Relaxed structures from a DFT study of an O vacancy near the interface of amorphous HfO2 on amorphous InGa3Zn2O8

They can include metastable forms and reference structures, such as a clean host or a free molecule. Learned potentials proposed many of the starting structures, and made any amorphous part.

A periodic cell (Ga30Hf40In10O159Zn20), relaxed in r2SCAN:
259
Lattice="11 0 0 0 11 0 0 0 25.96" pbc="T T T"
Ga 0.824 4.85 0.203
O 0.556 1.313 0.325
O 4.308 0.008 0.645
Ga 1.787 9.326 0.559
O 4.479 5.746 0.746
O 0.552 7.983 0.753
O 3.447 8.463 0.91
Zn 4.752 1.906 1.016
O 10.222 5.827 0.969
In 9.65 2.452 1.053
O 7.624 9.979 1.323
Zn 7.228 0.858 1.732
O 1.792 5.523 1.689
O 7.13 5.832 1.703
Zn 7.032 7.983 1.788
In 9.716 9.852 1.795
O 0.934 10.35 1.884
Ga 1.339 1.277 2.054
O 6.265 2.639 2.125
Zn 5.655 4.576 2.117
Ga 4.469 9.786 2.075
O 3.104 2.022 2.168
O 0.55 3.069 2.271
Ga 0.471 6.792 2.263
O 8.981 7.786 2.31
O 9.258 0.907 2.472
Ga 8.827 5.707 2.534
In 3.433 6.786 2.511
Zn 2.538 3.854 2.595
O 8.996 3.78 2.709
O 5.212 8.097 2.87
O 5.694 0.086 3.032
O 1.663 7.905 3.106
O 3.214 10.212 3.34
O 4.142 4.852 3.351
O 10.55 5.859 3.596
Zn 3.947 0.968 3.721
Zn 7.526 2.882 3.676
Ga 10.861 4.041 3.703
Ga 1.418 9.694 3.716
O 10.265 9.648 3.903
O 1.074 0.839 3.959
O 8.057 6.144 4.273
In 9.993 0.729 4.523
In 9.065 7.981 4.507
Ga 6.689 10.775 4.531
O 1.817 4.06 4.554
Ga 5.531 8.038 4.713
O 7.154 9.02 4.663
O 3.237 6.767 4.845
O 7.946 1.131 4.947
O 6.432 3.711 4.989
O 10.347 2.907 5.064
Ga 3.383 4.99 5.136
O 3.687 1.816 5.375
In 1.684 2.138 5.505
Ga 7.085 5.296 5.558
O 1.513 9.333 5.551
O 5.836 6.623 5.821
O 4.336 8.932 5.868
Ga 2.673 8.035 6.013
O 5.887 0.332 6.083
Zn 5.067 2.882 6.148
O 10.508 0.287 6.502
O 9.693 7.918 6.471
Zn 0.017 9.363 6.744
Ga 10.27 3.442 6.843
O 3.982 4.465 6.804
Ga 7.494 1.161 6.859
Ga 4.66 10.358 7.042
O 8.016 5.073 7.145
O 10.565 5.191 7.228
O 0.915 2.699 7.309
Zn 5.693 7.515 7.499
O 9.005 2.324 7.618
O 6.305 2.407 7.584
Ga 9.149 6.552 7.598
O 2.055 7.503 7.682
O 5.848 9.364 8.047
O 8.151 10.851 8.05
Zn 0.938 5.951 8.241
Ga 9.941 0.44 8.284
O 7.569 7.387 8.397
O 0.107 9.909 8.641
In 7.678 3.656 8.715
Ga 4.164 4.765 8.722
Ga 7.539 9.241 8.844
Zn 1.716 2.664 8.948
O 4.544 6.701 8.876
Ga 3.195 10.747 8.921
O 3.726 2.942 9.133
Zn 5.417 1.886 9.215
O 10.248 6.845 9.21
Ga 2.853 7.477 9.41
O 5.962 4.637 9.534
O 2.384 5.491 9.535
O 1.962 0.794 9.784
Ga 10.75 8.669 9.944
O 3.479 9.159 9.908
O 9.904 1.079 10.081
O 4.58 0.486 10.231
O 7.079 2.101 10.209
In 6.362 6.619 10.189
O 8.976 9.261 10.188
O 8.883 4.161 10.446
O 6.494 8.837 10.503
O 1.314 7.775 10.566
O 1.234 3.147 10.746
Ga 9.585 5.877 10.695
Ga 4.951 9.763 10.885
Zn 0.531 0.317 10.969
Ga 8.295 0.946 11.005
In 3.226 2.047 11.149
Ga 1.899 4.875 11.332
O 8.16 6.802 11.282
Zn 7.37 3.525 11.674
O 3.587 4.071 11.65
O 0.02 5.269 11.672
Ga 8.013 8.786 11.724
O 0.138 9.588 11.845
O 5.135 6.761 11.914
In 10.378 3.072 12.002
O 7.668 10.698 12.203
O 8.446 2.079 12.523
Ga 4.762 5.108 12.515
Ga 1.161 8.033 12.452
O 0.163 1.234 12.728
O 4.905 9.625 12.653
O 2.149 6.31 12.784
O 3.007 0.979 12.892
O 6.245 4.148 12.995
Zn 5.827 8.024 13.305
O 1.331 3.663 13.366
O 10.661 7.377 13.4
O 7.714 8.287 13.44
Zn 10.443 10.443 13.423
Zn 3.489 10.217 13.68
O 9.744 4.166 13.785
Hf 0.295 5.478 13.843
O 2.196 8.635 13.984
Hf 7.451 0.761 14.088
Hf 1.665 1.888 14.096
O 4.299 5.254 14.358
Zn 9.022 7.465 14.573
O 5.786 2.008 14.704
Hf 3.201 6.935 14.7
O 8.993 10.675 14.709
Hf 5.699 3.995 15.05
O 4.95 7.926 15.014
O 0.58 10.771 15.027
O 8.524 2.119 15.334
O 1.685 5.685 15.349
O 6.175 10.606 15.327
O 3.132 2.48 15.484
O 7.302 5.042 15.579
O 10.083 5.944 15.584
O 3.302 10.61 15.559
O 0.508 2.138 15.762
Hf 9.111 4.093 15.766
Hf 9.995 0.846 16.098
Hf 4.651 0.986 16.121
O 7.969 7.874 16.174
Hf 1.578 9.459 16.178
Hf 6.192 8.851 16.469
O 2.723 7.694 16.591
O 0.001 8.097 16.692
O 5.408 3.935 17.045
O 10.96 4.099 17.012
Hf 1.867 2.993 17.136
Hf 0.677 6.184 17.056
O 10.148 10.375 17.491
O 5.968 1.201 17.636
O 5.486 7.172 17.581
O 8.448 4.262 17.697
Hf 9.151 8.488 17.749
Hf 6.851 5.607 17.808
O 9.539 1.815 17.879
O 3.511 1.864 17.885
O 7.511 9.69 17.935
O 2.146 10.101 17.907
O 2.179 4.836 17.998
O 4.954 9.702 17.959
Hf 3.689 8.072 18.445
O 1.067 1.814 18.564
O 8.242 6.835 18.682
Hf 5.279 2.834 18.816
Hf 10.064 3.635 18.872
O 10.749 5.762 18.883
O 1.659 7.521 18.986
Hf 6.403 10.932 19.242
Hf 10.057 0.403 19.259
Hf 2.664 0.517 19.322
O 6.086 4.753 19.433
O 10.137 8.443 19.55
O 3.83 6.441 19.676
O 6.915 2.086 19.811
Hf 1.774 5.628 19.914
O 4.619 0.933 20.003
O 3.247 9.41 20.104
O 8.353 10.807 20.137
O 8.854 4.511 20.24
O 0.772 10.789 20.167
O 0.717 3.914 20.317
O 4.172 3.444 20.433
Hf 9.457 6.489 20.433
O 9.854 2.077 20.456
Hf 0.972 8.775 20.516
O 6.132 9.752 20.965
O 2.343 1.617 21.134
Hf 4.721 5.318 21.19
Hf 7.607 3.267 21.279
O 0.401 6.791 21.258
O 8.051 7.685 21.31
Hf 0.539 2.312 21.528
O 2.64 5.592 21.748
Hf 8.105 9.624 21.818
Hf 4.354 9.046 21.876
O 10.264 9.497 21.929
Hf 4.188 2.009 22.005
O 6.62 4.897 21.988
O 5.285 7.18 22.017
O 2.263 8.438 22.17
O 9.124 5.703 22.438
O 6.201 2.144 22.497
O 4.186 10.964 22.523
O 4.213 3.971 22.909
Hf 7.226 6.67 22.931
O 8.66 2.833 22.957
O 0.434 3.494 23.128
Hf 1.601 6.756 23.078
O 0.418 0.937 23.218
O 7.223 8.685 23.506
O 8.662 10.759 23.502
Hf 10.649 10.158 23.746
Hf 9.602 4.406 23.896
O 0.26 8.19 23.942
O 3.135 1.719 24.026
O 4.277 8.923 24.021
Hf 7.065 2.192 24.399
O 3.081 6.361 24.403
O 0.286 5.788 24.525
O 5.769 5.946 24.465
O 6.048 0.306 24.648
Hf 1.23 2.202 24.647
Hf 3.888 10.86 24.558
O 8.473 6.466 24.707
Hf 4.109 4.479 24.794
O 1.905 10.262 24.955
O 8.022 3.875 25.139
Hf 7.464 9.965 25.149
O 5.39 2.998 25.408
Hf 4.613 7.446 25.365
Hf 10.149 7.353 25.392
O 10.636 3.503 25.523
O 2.296 3.826 25.496
O 9.568 9.402 25.528
Zn 7.149 5.449 25.807
O 8.171 1.246 25.874
O 6.287 8.362 25.953

A periodic cell (Ga30Hf40In10O159Zn20, charge +1, net moment 1 μB), relaxed in r2SCAN:
259
Lattice="11 0 0 0 11 0 0 0 25.96" pbc="T T T"
O 6.252 8.405 0.027
Ga 0.877 4.821 0.186
O 0.692 1.332 0.405
Ga 1.8 9.363 0.551
O 4.239 0.023 0.68
O 4.514 5.747 0.733
O 0.428 8.136 0.886
O 3.43 8.455 0.9
In 9.768 2.365 1.05
O 10.275 5.827 0.974
Zn 4.789 1.886 1.077
O 7.724 9.956 1.331
Zn 7.305 0.842 1.673
O 1.834 5.511 1.676
O 7.175 5.823 1.693
Zn 7.057 7.989 1.786
In 9.825 9.767 1.794
Zn 5.688 4.571 2.039
O 1.118 10.373 1.976
Ga 1.468 1.276 2.14
O 6.331 2.643 2.108
Ga 4.487 9.781 2.07
O 0.666 3.062 2.346
Ga 0.518 6.764 2.273
O 3.232 2.001 2.385
O 8.982 7.736 2.368
O 9.412 0.835 2.46
Ga 8.859 5.698 2.518
In 3.48 6.777 2.454
O 9.032 3.731 2.695
Zn 2.587 3.87 2.737
O 5.23 8.093 2.848
O 5.753 0.088 2.975
O 1.723 7.842 3.146
O 4.25 4.929 3.349
O 3.376 10.077 3.525
Ga 10.74 3.975 3.647
O 10.62 5.805 3.6
Zn 7.52 2.842 3.666
Ga 1.529 9.627 3.763
Zn 4.008 0.876 3.888
O 10.354 9.59 3.942
O 1.207 0.82 4.054
O 8.172 6.002 4.325
Ga 6.846 10.683 4.38
In 10.118 0.691 4.52
In 9.082 7.914 4.513
O 7.157 8.907 4.606
O 2.172 3.938 4.722
Ga 5.465 8.001 4.698
O 8.06 1.081 4.86
O 3.367 6.85 4.901
O 10.472 2.892 5.09
O 6.461 3.591 5.068
Ga 3.613 5.061 5.18
In 1.773 2.089 5.636
Ga 7.107 5.216 5.565
O 1.613 9.328 5.628
O 5.819 6.514 5.699
O 3.741 1.302 5.832
O 6.032 0.18 5.926
Ga 2.72 8.003 6.139
Zn 5.027 2.812 6.243
O 4.507 8.813 6.248
O 10.674 0.306 6.549
O 9.698 7.942 6.474
Ga 7.487 1.135 6.74
Zn 0.001 9.354 6.705
Ga 10.342 3.481 6.851
O 4.128 4.452 6.856
Ga 4.592 10.615 6.908
O 7.875 5.208 7.267
O 10.478 5.228 7.256
O 0.941 2.722 7.397
Zn 5.565 7.373 7.395
O 9.029 2.351 7.545
O 6.318 2.303 7.573
Ga 9.054 6.654 7.625
O 2.014 7.433 7.733
O 8.249 10.812 7.841
Ga 9.908 0.644 8.209
O 7.335 7.7 8.195
Zn 0.868 5.912 8.31
O 5.587 10.463 8.484
In 7.634 3.62 8.69
O 0.395 9.825 8.656
Ga 4.202 4.651 8.806
Ga 7.352 9.479 8.823
Ga 2.229 10.295 8.802
O 4.516 6.663 8.85
Zn 1.799 2.645 9.025
O 3.788 2.834 9.124
Zn 5.485 1.453 9.175
O 10.155 6.913 9.204
Ga 2.819 7.362 9.471
O 5.98 4.636 9.611
O 2.354 5.432 9.586
O 3.405 9.153 9.648
O 2.01 0.754 9.865
O 9.937 1.036 10.028
Ga 10.694 8.712 10.014
O 7.177 2.033 10.08
In 6.299 6.677 10.145
O 8.917 9.358 10.102
O 8.844 4.17 10.425
O 6.385 8.91 10.426
O 1.283 7.787 10.591
Ga 9.532 5.88 10.684
Ga 4.798 9.896 10.716
O 4.872 0.709 10.836
O 1.176 3.093 10.781
Ga 8.325 0.921 10.999
Zn 0.554 0.466 11.098
O 8.115 6.885 11.142
In 3.337 2.005 11.202
Ga 1.848 4.784 11.434
Zn 7.217 3.453 11.551
O 3.572 4.04 11.655
O 10.96 5.29 11.667
Ga 7.931 8.827 11.656
O 5.074 6.711 11.838
O 0.106 9.627 11.827
In 10.266 3.138 12.004
O 7.69 10.686 12.202
O 4.496 9.354 12.419
O 8.36 2.098 12.487
Ga 4.756 5.085 12.505
Ga 1.125 8.043 12.48
O 10.996 1.292 12.784
O 2.099 6.324 12.806
O 2.791 0.927 12.898
O 6.252 4.145 12.971
Zn 5.693 8.052 13.2
O 1.303 3.737 13.318
O 10.567 7.401 13.367
O 7.59 8.25 13.35
Zn 10.379 10.435 13.436
Zn 3.433 10.223 13.648
O 9.715 4.184 13.807
Hf 0.24 5.523 13.863
Hf 7.411 0.803 14.075
Hf 1.562 1.949 14.085
O 2.087 8.616 14.056
O 4.297 5.252 14.348
Zn 8.919 7.477 14.514
O 5.723 2.028 14.689
Hf 3.171 6.928 14.7
O 8.928 10.677 14.711
Hf 5.73 4.02 15.032
O 4.914 7.941 14.972
O 0.535 10.8 15.036
O 8.462 2.133 15.326
O 6.124 10.616 15.263
O 1.656 5.67 15.356
O 3.031 2.44 15.482
O 3.296 10.576 15.538
O 7.323 5.061 15.59
O 10.069 5.953 15.604
O 0.395 2.2 15.739
Hf 9.128 4.086 15.8
Hf 9.94 0.848 16.09
Hf 4.603 0.989 16.101
O 7.951 7.89 16.139
Hf 1.552 9.461 16.151
Hf 6.163 8.862 16.419
O 2.695 7.672 16.596
O 10.989 8.105 16.696
O 5.398 3.943 17.02
Hf 1.825 2.988 17.138
O 10.953 4.118 17.051
Hf 0.681 6.203 17.07
O 5.476 7.184 17.547
O 10.126 10.379 17.483
O 5.947 1.207 17.604
O 8.435 4.267 17.72
Hf 9.133 8.49 17.729
Hf 6.844 5.623 17.792
O 9.515 1.829 17.871
O 3.492 1.87 17.88
O 4.94 9.712 17.924
O 7.494 9.699 17.891
O 2.143 10.083 17.898
O 2.182 4.82 18.008
Hf 3.682 8.078 18.425
O 1.04 1.781 18.554
O 8.239 6.843 18.673
Hf 5.272 2.839 18.788
Hf 10.05 3.643 18.892
O 10.752 5.759 18.905
O 1.653 7.507 18.983
Hf 10.063 0.413 19.238
Hf 6.4 10.931 19.201
Hf 2.667 0.495 19.306
O 6.072 4.765 19.414
O 10.134 8.434 19.537
O 3.836 6.453 19.669
O 6.908 2.092 19.795
Hf 1.78 5.614 19.912
O 4.622 0.927 19.986
O 3.251 9.415 20.093
O 8.355 10.8 20.112
O 0.764 10.788 20.179
O 0.727 3.893 20.326
O 8.86 4.525 20.277
O 4.18 3.437 20.423
Hf 9.462 6.5 20.436
O 9.85 2.076 20.451
Hf 0.967 8.767 20.502
O 6.13 9.735 20.916
O 2.361 1.589 21.133
Hf 4.743 5.318 21.162
Hf 7.612 3.246 21.274
O 0.404 6.784 21.269
O 8.049 7.676 21.318
Hf 0.555 2.275 21.512
O 2.66 5.58 21.742
Hf 8.085 9.623 21.79
Hf 4.367 9.039 21.856
O 10.258 9.449 21.927
Hf 4.212 1.998 21.977
O 6.639 4.895 21.976
O 5.286 7.171 22.016
O 2.278 8.429 22.149
O 6.226 2.133 22.516
O 9.136 5.718 22.509
O 4.243 10.956 22.525
O 8.705 2.784 22.927
O 4.244 3.956 22.899
Hf 7.227 6.671 22.941
O 0.493 3.453 23.126
Hf 1.63 6.752 23.063
O 0.416 0.92 23.232
O 7.143 8.713 23.471
O 8.652 10.742 23.479
Hf 10.649 10.134 23.722
Hf 9.676 4.332 23.837
O 3.176 1.707 24.009
O 0.338 8.192 23.982
O 4.258 8.918 24.016
Hf 7.09 2.204 24.405
O 3.09 6.337 24.411
O 0.309 5.771 24.527
O 5.785 5.953 24.462
Hf 3.93 10.857 24.555
O 6.079 0.308 24.728
Hf 1.291 2.148 24.651
Hf 4.14 4.462 24.776
O 8.432 6.678 24.764
O 8.034 3.944 25.031
O 1.92 10.301 24.954
Hf 7.492 9.921 25.126
Hf 4.618 7.443 25.34
O 5.416 2.994 25.439
Hf 10.187 7.338 25.387
O 10.673 3.475 25.529
O 2.337 3.793 25.492
O 9.589 9.413 25.49
Zn 7.207 5.494 25.783
O 8.237 1.298 25.88

A periodic cell (Ga30Hf40In10O159Zn20, charge +1, net moment 1 μB), relaxed in r2SCAN:
259
Lattice="11 0 0 0 11 0 0 0 25.96" pbc="T T T"
O 6.242 8.412 0.025
Ga 0.857 4.84 0.175
O 0.64 1.328 0.395
Ga 1.795 9.377 0.556
O 4.262 0.018 0.679
O 4.51 5.75 0.747
O 0.425 8.148 0.877
O 3.425 8.464 0.903
Zn 4.789 1.895 1.049
O 10.263 5.848 0.962
In 9.753 2.402 1.076
O 7.718 9.963 1.316
Zn 7.299 0.839 1.698
O 1.821 5.544 1.653
O 7.175 5.826 1.7
Zn 7.054 7.992 1.78
In 9.812 9.792 1.802
O 1.093 10.382 1.975
Ga 1.435 1.288 2.124
O 6.311 2.647 2.122
Zn 5.685 4.574 2.052
Ga 4.488 9.784 2.08
O 3.194 2.027 2.294
O 0.645 3.081 2.321
Ga 0.512 6.8 2.265
In 3.471 6.787 2.443
O 8.971 7.766 2.368
O 9.362 0.858 2.488
Ga 8.869 5.702 2.521
Zn 2.58 3.885 2.65
O 9.058 3.758 2.708
O 5.227 8.087 2.856
O 5.758 0.078 2.986
O 1.722 7.865 3.152
O 4.212 4.899 3.356
O 3.364 10.117 3.513
Zn 7.557 2.848 3.642
O 10.609 5.853 3.588
Ga 10.846 4.035 3.689
Zn 4.013 0.934 3.818
Ga 1.528 9.656 3.77
O 1.162 0.848 4.037
O 10.349 9.607 3.959
O 8.176 6.035 4.317
In 10.079 0.703 4.541
In 9.066 7.943 4.516
Ga 6.752 10.654 4.451
O 1.946 4.117 4.621
Ga 5.445 7.916 4.709
O 7.107 8.888 4.676
O 8 1.012 4.921
O 3.42 6.889 4.867
O 10.421 2.906 5.079
O 6.553 3.571 5.082
Ga 3.513 5.072 5.147
In 1.752 2.205 5.547
O 3.725 1.66 5.555
Ga 7.17 5.199 5.559
O 1.636 9.337 5.641
O 5.835 6.44 5.707
O 5.901 0.168 5.998
Ga 2.725 7.993 6.138
Zn 5.052 2.89 6.197
O 4.537 8.701 6.332
O 9.703 7.943 6.477
O 10.658 0.298 6.564
Zn 0.001 9.357 6.694
Ga 7.422 1.107 6.766
Ga 10.322 3.483 6.843
O 4.032 4.483 6.829
Ga 4.675 10.399 7.109
O 10.495 5.231 7.235
O 7.907 5.191 7.273
O 0.941 2.742 7.359
Zn 5.628 7.249 7.415
O 6.286 2.313 7.58
O 9.018 2.353 7.552
Ga 9.085 6.642 7.628
O 2.042 7.386 7.724
O 8.235 10.795 7.848
Ga 9.871 0.672 8.191
O 7.377 7.654 8.219
Zn 0.893 5.874 8.296
O 0.445 9.753 8.646
O 5.694 10.399 8.631
In 7.637 3.612 8.694
Ga 4.183 4.642 8.793
Ga 2.234 10.253 8.834
O 4.536 6.631 8.878
Ga 7.429 9.418 8.87
Zn 1.794 2.631 8.988
O 3.777 2.831 9.118
Zn 5.467 1.502 9.194
O 10.191 6.885 9.216
Ga 2.843 7.336 9.466
O 5.979 4.611 9.6
O 2.361 5.407 9.585
O 3.458 9.132 9.607
O 1.999 0.74 9.831
O 9.931 1.003 10.016
Ga 10.735 8.67 10.016
O 7.182 2.022 10.085
O 8.96 9.313 10.12
In 6.312 6.633 10.193
O 8.86 4.144 10.429
O 6.432 8.836 10.475
O 1.339 7.775 10.602
Ga 9.555 5.851 10.686
Ga 4.87 9.891 10.686
O 4.849 0.711 10.823
O 1.19 3.063 10.765
Ga 8.328 0.908 11.004
Zn 0.547 0.441 11.081
In 3.302 1.988 11.202
O 8.142 6.843 11.172
Ga 1.856 4.756 11.429
Zn 7.227 3.439 11.557
O 3.574 4.016 11.665
O 10.984 5.264 11.667
Ga 7.969 8.786 11.686
O 0.129 9.6 11.828
O 5.068 6.685 11.865
In 10.274 3.121 12.016
O 7.71 10.657 12.2
O 4.528 9.357 12.393
O 8.357 2.079 12.494
Ga 4.746 5.058 12.529
Ga 1.147 8.017 12.49
O 10.982 1.262 12.762
O 2.116 6.293 12.821
O 2.764 0.889 12.884
O 6.262 4.136 12.97
Zn 5.702 8.047 13.198
O 1.294 3.692 13.315
O 10.585 7.373 13.366
O 7.606 8.222 13.378
Zn 10.386 10.414 13.432
Zn 3.451 10.201 13.627
O 9.714 4.177 13.808
Hf 0.259 5.497 13.867
Hf 7.412 0.784 14.078
Hf 1.542 1.897 14.093
O 2.103 8.597 14.058
O 4.313 5.223 14.376
Zn 8.926 7.417 14.533
O 5.715 2.012 14.69
Hf 3.185 6.904 14.712
O 8.943 10.667 14.708
Hf 5.771 4.006 15.036
O 4.923 7.928 14.97
O 0.563 10.829 15.03
O 8.443 2.118 15.331
O 6.133 10.601 15.261
O 1.668 5.644 15.368
O 3 2.391 15.483
O 3.314 10.548 15.522
O 7.359 5.048 15.591
O 10.085 5.936 15.607
O 0.339 2.24 15.718
Hf 9.161 4.056 15.814
Hf 9.936 0.845 16.092
Hf 4.602 0.973 16.102
Hf 1.564 9.459 16.144
O 7.954 7.863 16.156
Hf 6.172 8.849 16.42
O 2.696 7.662 16.598
O 10.996 8.103 16.688
O 5.415 3.944 17.018
Hf 1.82 2.991 17.133
O 10.966 4.123 17.075
Hf 0.694 6.205 17.079
O 10.142 10.376 17.479
O 5.95 1.206 17.599
O 5.481 7.18 17.55
O 8.45 4.267 17.726
Hf 9.141 8.488 17.731
Hf 6.86 5.622 17.792
O 9.514 1.829 17.87
O 3.498 1.878 17.878
O 4.948 9.71 17.917
O 7.504 9.7 17.882
O 2.159 10.084 17.885
O 2.194 4.817 18.014
Hf 3.687 8.078 18.426
O 1.044 1.772 18.533
O 8.245 6.844 18.684
Hf 5.276 2.841 18.786
Hf 10.056 3.644 18.906
O 10.758 5.765 18.914
O 1.657 7.51 18.983
Hf 10.068 0.41 19.235
Hf 6.406 10.933 19.196
Hf 2.676 0.497 19.301
O 6.087 4.763 19.415
O 10.138 8.439 19.538
O 3.84 6.454 19.669
O 6.913 2.094 19.79
Hf 1.784 5.615 19.916
O 4.628 0.929 19.981
O 3.256 9.418 20.089
O 8.357 10.802 20.106
O 0.773 10.788 20.17
O 0.737 3.89 20.326
O 8.87 4.527 20.292
O 9.867 2.071 20.446
O 4.189 3.442 20.425
Hf 9.463 6.508 20.445
Hf 0.971 8.771 20.503
O 6.13 9.741 20.909
O 2.366 1.591 21.123
Hf 4.742 5.325 21.166
Hf 7.597 3.259 21.272
O 0.405 6.79 21.274
O 8.05 7.687 21.322
Hf 0.562 2.272 21.516
O 2.661 5.591 21.745
Hf 8.083 9.634 21.791
Hf 4.369 9.049 21.858
O 10.257 9.463 21.926
Hf 4.212 2.005 21.981
O 6.636 4.908 21.981
O 5.281 7.18 22.017
O 2.28 8.439 22.148
O 6.223 2.143 22.514
O 9.131 5.737 22.52
O 4.245 10.965 22.527
O 8.703 2.789 22.915
O 4.238 3.963 22.9
Hf 7.221 6.687 22.947
O 0.498 3.456 23.125
Hf 1.628 6.764 23.066
O 0.422 0.926 23.229
O 7.125 8.732 23.462
O 8.649 10.755 23.479
Hf 10.645 10.146 23.724
Hf 9.678 4.333 23.826
O 3.171 1.716 24.015
O 0.34 8.209 23.982
O 4.25 8.926 24.018
Hf 7.094 2.216 24.407
O 3.082 6.342 24.418
O 0.295 5.784 24.514
O 5.773 5.961 24.467
Hf 3.932 10.868 24.56
O 6.08 0.322 24.722
Hf 1.28 2.155 24.66
Hf 4.132 4.469 24.776
O 8.409 6.722 24.773
O 8.026 3.972 25.008
O 1.923 10.321 24.964
Hf 7.486 9.929 25.125
Hf 4.609 7.453 25.343
O 5.419 3.008 25.433
Hf 10.177 7.355 25.382
O 10.661 3.488 25.523
O 2.325 3.804 25.495
O 9.586 9.429 25.486
Zn 7.205 5.511 25.787
O 8.226 1.333 25.898
